Relaxed surfaces of CBeB2N4 (I-42m)

Miller indices refer to the conventional cell with roughly a = 3.7 Å, c = 7.2 Å. A slab's termination, or an adsorbate's site, needn't be the most stable one. Unless it was free, the lattice is the bulk crystal's, which may come from another functional.

A (110) slab (8 B, 4 Be, 4 C and 16 N atoms), relaxed in r2SCAN with the first 16 atoms held:
32
Lattice="4.3984 0 0 -1.3372 4.1902 0 0 0 22.6141" pbc="T T F"
Be 0 0 9.305
N 0.109 1.667 9.305
C 1.531 2.095 9.305
N 1.506 3.58 9.305
N 2.254 1.567 10.489
B 2.199 0 10.602
B -0.669 2.095 10.602
N -0.614 3.662 10.715
C 0 0 11.899
N -0.025 1.485 11.899
Be 1.531 2.095 11.899
N 1.639 3.762 11.899
N -0.614 3.662 13.084
B 2.199 0 13.197
B -0.669 2.095 13.197
N 2.254 1.567 13.309
N 0.001 1.439 6.739
N 1.69 3.751 6.739
Be 1.459 2.147 6.799
C 4.224 0.127 6.971
N -0.592 3.646 7.803
B 2.192 0.01 7.963
B 3.718 2.099 7.963
N 2.263 1.56 8.114
N 0.118 1.649 14.516
C 1.525 2.099 14.532
N 1.526 3.576 14.516
Be -1.332 4.186 14.585
B 2.021 0.056 15.591
B 3.622 2.247 15.591
N 2.268 1.556 15.686
N -0.516 3.59 15.983

A (102) slab (18 B, 9 Be, 9 C and 36 N atoms), relaxed in r2SCAN:
72
Lattice="3.6694 0 0 0 10.2133 0 0 0 23.7501" pbc="T T F"
N 2.722 3.877 6.712
N 2.979 6.402 6.67
N 2.733 1.064 6.846
Be 3.523 2.478 6.81
N 2.856 8.749 6.848
B 3.488 5.03 6.975
C 3.51 7.551 7.048
B 3.501 10.073 7.047
N 1.009 10.114 7.947
C 1.854 1.156 7.98
N 1.024 2.373 8.032
B 1.87 3.699 7.965
Be 1.829 6.247 7.991
N 0.871 7.594 8.004
B 1.804 8.81 8.028
N 0.873 4.925 8.089
N 2.676 1.175 9.274
B 0.018 2.389 9.301
N 2.856 3.711 9.271
C 0.021 4.926 9.334
Be 3.665 10.053 9.344
N 2.844 6.162 9.377
B 0.002 7.481 9.375
N 2.678 8.701 9.376
N 1.009 7.501 10.548
B 1.854 1.079 10.592
N 0.859 2.282 10.641
Be 1.858 3.616 10.591
N 0.856 4.96 10.554
B 1.846 6.165 10.597
C 1.844 8.732 10.604
N 1.011 9.953 10.655
N 2.849 1.08 11.813
N 2.685 8.752 11.827
C 0.019 2.303 11.875
N 2.849 3.527 11.937
B 0.014 4.849 11.876
N 2.685 6.068 11.923
Be 0.006 7.41 11.875
B 0.014 9.972 11.874
N 0.859 2.325 13.11
N 1.011 4.867 13.095
C 1.844 6.088 13.146
Be 1.858 0.991 13.159
B 1.854 3.528 13.158
N 1.009 7.32 13.202
B 1.846 8.655 13.153
N 0.856 9.86 13.196
B 0.018 2.218 14.449
Be 3.665 4.767 14.407
N 2.678 6.12 14.375
B 0.002 7.339 14.375
N 2.844 8.658 14.373
C 0.021 9.895 14.416
N 2.856 0.895 14.479
N 2.676 3.432 14.476
N 1.024 2.233 15.718
B 1.804 6.01 15.722
N 0.871 7.226 15.746
N 0.873 9.895 15.661
B 1.87 0.908 15.785
C 1.854 3.451 15.77
N 1.009 4.706 15.803
Be 1.829 8.573 15.76
B 3.501 4.747 16.703
C 3.51 7.27 16.702
B 3.488 9.79 16.775
Be 3.523 2.129 16.94
N 2.733 3.542 16.904
N 2.856 6.071 16.902
N 2.722 0.73 17.038
N 2.979 8.418 17.081

A (110) slab (16 B, 8 Be, 8 C and 32 N atoms), relaxed in r2SCAN:
64
Lattice="5.1893 0 0 0 7.1031 0 0 0 23.7985" pbc="T T F"
N 1.165 0.83 6.744
N 4.025 0.83 6.744
Be 2.595 0.083 6.835
C 0 0.212 6.913
B 1.296 2.148 7.433
B 3.893 2.148 7.433
N 2.595 5.749 7.54
N 0 6.019 7.594
N 2.595 2.696 7.678
N 0 2.764 7.906
B 1.307 5.358 8.022
B 3.882 5.358 8.022
C 0 3.548 9.15
Be 2.595 3.481 9.12
N 1.187 4.436 9.214
N 4.002 4.436 9.214
Be 0 0.022 9.434
N 1.431 0.785 9.464
N 3.758 0.785 9.464
C 2.595 0.165 9.681
N 0 2.65 10.403
N 2.595 6.114 10.464
B 1.291 1.787 10.582
B 3.898 1.787 10.582
B 1.292 5.276 10.586
B 3.897 5.276 10.586
N 2.595 2.648 10.677
N 0 6.135 10.735
Be 0 3.532 11.818
N 1.181 0.865 11.935
N 4.008 0.865 11.935
C 2.595 3.524 11.857
N 1.413 4.417 11.864
N 3.776 4.417 11.864
C 0 7.076 11.941
Be 2.595 7.084 11.981
N 2.595 2.583 13.063
N 0 6.2 13.122
B 1.302 1.724 13.212
B 3.887 1.724 13.212
B 1.304 5.339 13.216
B 3.886 5.339 13.216
N 0 2.562 13.335
N 2.595 6.201 13.396
C 0 3.717 14.118
N 1.163 4.336 14.335
N 4.026 4.336 14.335
Be 2.595 3.574 14.364
N 1.408 0.884 14.584
N 3.781 0.884 14.584
C 2.595 7.099 14.649
Be 0 7.032 14.678
B 1.287 1.807 15.777
B 3.902 1.807 15.777
N 2.595 6.316 15.892
N 0 6.248 16.121
N 2.595 2.468 16.204
N 0 2.197 16.258
B 1.299 5.7 16.365
B 3.89 5.7 16.365
C 2.595 3.763 16.885
Be 0 3.634 16.964
N 1.43 4.381 17.054
N 3.759 4.381 17.054
